Relaxed structures: F-43m ZnS(110) on Cmc21 Rb2Se3(010)

6 cells of ZnS(110) on 2 of Rb2Se3(010), with [1-10] along [100]; the film is strained by +2.8% and −2.2% in the plane and +0.4% along its normal. The learned potential PET-MAD placed the film on the substrate, for up to three pairs of terminations. DFT then relaxed up to 6 Å on each side of the interface, with the rest of the substrate held and the rest of the film rigid, and the same atoms of each slab alone.

The interface (40 Rb, 60 S, 60 Se and 60 Zn atoms), relaxed in r2SCAN+rVV10:
220
Lattice="7.8077 0 0 0 15.7608 0 0 0 60.48" pbc="T T F"
Rb 3.898 7.725 7.691
Rb 3.898 15.605 7.691
Rb 7.802 2.422 7.775
Rb 7.802 10.302 7.775
Se 1.888 5.146 8.425
Se 5.915 5.154 8.423
Se 1.888 13.027 8.425
Se 5.915 13.035 8.423
Se 0.001 6.529 8.896
Se 0.001 14.41 8.896
Se 3.9 2.616 9.762
Se 3.9 10.496 9.762
Se 2.006 1.231 10.267
Se 5.792 1.229 10.274
Se 2.006 9.111 10.267
Se 5.792 9.11 10.274
Rb 3.905 6.131 11.057
Rb 3.905 14.012 11.057
Rb 7.804 3.982 11.256
Rb 7.804 11.862 11.256
Rb 0 0 12.928
Rb 0 7.88 12.928
Rb 3.904 2.221 13.148
Rb 3.904 10.101 13.148
Se 2.034 5.165 13.854
Se 5.774 5.165 13.854
Se 2.034 13.045 13.854
Se 5.774 13.045 13.854
Se 3.904 6.556 14.382
Se 3.904 14.436 14.382
Se 0 2.616 15.199
Se 0 10.496 15.199
Se 1.87 1.224 15.728
Se 5.938 1.224 15.728
Se 1.87 9.105 15.728
Se 5.938 9.105 15.728
Rb 0 6.161 16.434
Rb 0 14.041 16.434
Rb 3.904 3.94 16.653
Rb 3.904 11.821 16.653
Rb 3.904 0 18.337
Rb 3.904 7.88 18.337
Rb 0 2.221 18.557
Rb 0 10.101 18.557
Se 1.87 5.165 19.262
Se 5.938 5.165 19.262
Se 1.87 13.045 19.262
Se 5.938 13.045 19.262
Se 0 6.556 19.791
Se 0 14.436 19.791
Se 3.904 2.616 20.608
Se 3.904 10.496 20.608
Se 2.034 1.224 21.137
Se 5.774 1.224 21.137
Se 2.034 9.105 21.137
Se 5.774 9.105 21.137
Rb 3.904 6.161 21.843
Rb 3.904 14.041 21.843
Rb 0 3.94 22.062
Rb 0 11.821 22.062
Rb 0 0 23.746
Rb 0 7.88 23.746
Rb 3.904 2.221 23.966
Rb 3.904 10.101 23.966
Se 2.034 5.165 24.671
Se 5.774 5.165 24.671
Se 2.034 13.045 24.671
Se 5.774 13.045 24.671
Se 3.904 6.556 25.2
Se 3.904 14.436 25.2
Se 0 2.616 26.017
Se 0 10.496 26.017
Se 1.87 1.224 26.546
Se 5.938 1.224 26.546
Se 1.87 9.105 26.546
Se 5.938 9.105 26.546
Rb 0 6.161 27.252
Rb 0 14.041 27.252
Rb 3.904 3.94 27.471
Rb 3.904 11.821 27.471
Rb 3.904 15.747 29.035
Rb 3.898 7.821 29.146
Rb 7.807 10.073 29.375
Rb 0.004 2.109 29.478
Se 1.888 5.085 30.016
Se 5.914 5.088 30.01
Se 1.883 13.073 30.025
Se 5.927 13.078 30.041
Se 7.805 6.517 30.481
Se 0.006 14.357 30.729
Se 3.909 10.284 31.47
Se 2.012 8.893 31.874
Se 5.801 8.886 31.875
Se 3.926 2.166 32.138
Rb 3.889 14.181 32.496
Rb 7.794 4.031 32.592
Rb 3.901 6.106 32.793
Rb 0 11.433 32.958
Se 1.991 1.229 33.164
Se 5.841 1.205 33.176
Zn 2.022 2.432 35.38
Zn 5.824 2.424 35.385
S 3.925 3.757 35.371
S 0.018 8.966 35.439
S 3.921 8.951 35.409
S 0.022 14.129 35.387
S 0.019 3.609 35.585
S 3.925 14.107 35.577
Zn 1.971 7.944 35.981
Zn 5.873 7.944 35.978
Zn 1.943 13.165 36.098
Zn 5.907 13.167 36.097
S 1.982 1.016 37.342
S 5.869 1.014 37.345
Zn 0.022 15.523 37.334
Zn 0.019 4.891 37.433
Zn 3.924 4.86 37.353
Zn 0.02 10.136 37.436
Zn 3.924 10.143 37.393
Zn 3.924 15.526 37.436
S 1.973 6.212 37.453
S 5.874 6.212 37.451
S 1.965 11.428 37.529
S 5.882 11.429 37.528
Zn 1.973 2.289 39.305
Zn 5.878 2.289 39.306
S 3.925 3.592 39.329
S 3.925 8.845 39.346
S 0.022 14.146 39.292
S 3.925 14.121 39.338
S 0.021 3.583 39.369
Zn 1.982 7.537 39.362
Zn 5.868 7.536 39.361
S 0.021 8.825 39.361
Zn 1.967 12.846 39.403
Zn 5.884 12.846 39.403
S 1.973 0.961 41.251
S 5.877 0.961 41.251
Zn 0.022 4.923 41.252
Zn 3.926 4.923 41.252
S 1.973 6.215 41.251
S 5.877 6.215 41.251
Zn 0.022 10.176 41.252
Zn 3.926 10.176 41.252
S 1.973 11.468 41.251
S 5.877 11.468 41.251
Zn 0.022 15.43 41.252
Zn 3.926 15.43 41.252
Zn 1.974 2.296 43.158
Zn 5.878 2.296 43.158
S 0.022 3.588 43.158
S 3.925 3.588 43.158
Zn 1.974 7.549 43.158
Zn 5.878 7.549 43.158
S 0.022 8.841 43.158
S 3.925 8.841 43.158
Zn 1.974 12.803 43.158
Zn 5.878 12.803 43.158
S 0.022 14.095 43.158
S 3.925 14.095 43.158
S 1.973 0.961 45.064
S 5.877 0.961 45.064
Zn 0.022 4.923 45.064
Zn 3.926 4.923 45.064
S 1.973 6.215 45.064
S 5.877 6.215 45.064
Zn 0.022 10.176 45.064
Zn 3.926 10.176 45.064
S 1.973 11.468 45.064
S 5.877 11.468 45.064
Zn 0.022 15.43 45.064
Zn 3.926 15.43 45.064
Zn 1.974 2.296 46.971
Zn 5.878 2.296 46.971
S 0.022 3.588 46.97
S 3.925 3.588 46.97
Zn 1.974 7.549 46.971
Zn 5.878 7.549 46.971
S 0.022 8.841 46.97
S 3.925 8.841 46.97
Zn 1.974 12.803 46.971
Zn 5.878 12.803 46.971
S 0.022 14.095 46.97
S 3.925 14.095 46.97
S 1.973 0.978 48.894
S 5.877 0.978 48.894
Zn 0.022 4.931 48.851
Zn 3.926 4.931 48.851
S 1.973 6.231 48.894
S 5.877 6.231 48.894
Zn 0.022 10.185 48.851
Zn 3.926 10.185 48.851
S 1.973 11.485 48.894
S 5.877 11.485 48.894
Zn 0.022 15.438 48.851
Zn 3.926 15.438 48.851
S 0.02 3.587 50.765
S 3.924 3.587 50.765
S 0.02 8.841 50.765
S 3.924 8.841 50.765
S 0.02 14.095 50.765
S 3.924 14.095 50.765
Zn 1.973 2.293 50.853
Zn 5.877 2.293 50.853
Zn 1.973 7.546 50.853
Zn 5.877 7.546 50.853
Zn 1.973 12.8 50.853
Zn 5.877 12.8 50.853
Zn 0.017 0.047 52.264
Zn 3.921 0.047 52.264
Zn 0.017 5.301 52.264
Zn 3.921 5.301 52.264
Zn 0.017 10.554 52.264
Zn 3.921 10.554 52.264
S 1.97 1.055 52.801
S 5.874 1.055 52.801
S 1.97 6.309 52.801
S 5.874 6.309 52.801
S 1.97 11.562 52.801
S 5.874 11.562 52.801

The strained slab of F-43m ZnS(110) alone (60 S and 60 Zn atoms), relaxed in r2SCAN+rVV10:
120
Lattice="7.8077 0 0 0 15.7608 0 0 0 30.72" pbc="T T F"
S 0.02 3.673 6.669
S 3.924 3.673 6.67
S 0.019 8.927 6.67
S 3.924 8.926 6.668
S 0.019 14.18 6.669
S 3.924 14.181 6.669
Zn 1.97 2.67 7.209
Zn 5.873 2.671 7.21
Zn 1.97 7.924 7.209
Zn 5.874 7.924 7.209
Zn 1.97 13.177 7.209
Zn 5.874 13.178 7.21
Zn 0.023 4.913 8.617
Zn 3.927 4.913 8.618
Zn 0.023 10.166 8.617
Zn 3.927 10.166 8.618
Zn 0.022 15.42 8.617
Zn 3.926 15.42 8.617
S 1.973 0.955 8.711
S 5.878 0.954 8.711
S 1.974 6.208 8.71
S 5.878 6.208 8.711
S 1.974 11.461 8.711
S 5.879 11.462 8.711
Zn 1.974 2.301 10.621
Zn 5.878 2.3 10.621
S 0.022 3.598 10.579
S 3.926 3.599 10.579
Zn 1.974 7.554 10.62
Zn 5.878 7.554 10.621
S 0.022 8.852 10.579
S 3.926 8.852 10.579
Zn 1.974 12.808 10.621
Zn 5.878 12.808 10.621
S 0.022 14.106 10.579
S 3.925 14.106 10.579
S 1.973 0.952 12.502
S 5.877 0.952 12.502
Zn 0.022 4.913 12.502
Zn 3.926 4.913 12.502
S 1.973 6.205 12.502
S 5.877 6.205 12.502
Zn 0.022 10.167 12.502
Zn 3.926 10.167 12.502
S 1.973 11.459 12.502
S 5.877 11.459 12.502
Zn 0.022 15.421 12.502
Zn 3.926 15.421 12.502
Zn 1.974 2.287 14.408
Zn 5.878 2.287 14.408
S 0.021 3.579 14.408
S 3.925 3.579 14.408
Zn 1.974 7.54 14.408
Zn 5.878 7.54 14.408
S 0.021 8.832 14.408
S 3.925 8.832 14.408
Zn 1.974 12.794 14.408
Zn 5.878 12.794 14.408
S 0.021 14.086 14.408
S 3.925 14.086 14.408
S 1.973 0.952 16.314
S 5.877 0.952 16.314
Zn 0.022 4.913 16.315
Zn 3.926 4.913 16.315
S 1.973 6.205 16.314
S 5.877 6.205 16.314
Zn 0.022 10.167 16.315
Zn 3.926 10.167 16.315
S 1.973 11.459 16.314
S 5.877 11.459 16.314
Zn 0.022 15.421 16.315
Zn 3.926 15.421 16.315
Zn 1.974 2.287 18.221
Zn 5.878 2.287 18.221
S 0.021 3.579 18.22
S 3.925 3.579 18.22
Zn 1.974 7.54 18.221
Zn 5.878 7.54 18.221
S 0.021 8.832 18.22
S 3.925 8.832 18.22
Zn 1.974 12.794 18.221
Zn 5.878 12.794 18.221
S 0.021 14.086 18.22
S 3.925 14.086 18.22
S 1.973 0.969 20.145
S 5.877 0.969 20.145
Zn 0.021 4.922 20.101
Zn 3.925 4.922 20.101
S 1.973 6.222 20.145
S 5.877 6.222 20.145
Zn 0.021 10.176 20.101
Zn 3.925 10.176 20.101
S 1.973 11.476 20.145
S 5.877 11.476 20.145
Zn 0.021 15.429 20.101
Zn 3.925 15.429 20.101
S 0.02 3.578 22.015
S 3.924 3.578 22.015
S 0.02 8.832 22.015
S 3.924 8.832 22.015
S 0.02 14.085 22.015
S 3.924 14.085 22.015
Zn 1.973 2.283 22.103
Zn 5.877 2.283 22.103
Zn 1.973 7.537 22.103
Zn 5.877 7.537 22.103
Zn 1.973 12.791 22.103
Zn 5.877 12.791 22.103
Zn 0.017 0.038 23.514
Zn 3.921 0.038 23.514
Zn 0.017 5.292 23.514
Zn 3.921 5.292 23.514
Zn 0.017 10.545 23.514
Zn 3.921 10.545 23.514
S 1.97 1.046 24.052
S 5.874 1.046 24.052
S 1.97 6.299 24.052
S 5.874 6.299 24.052
S 1.97 11.553 24.052
S 5.874 11.553 24.052
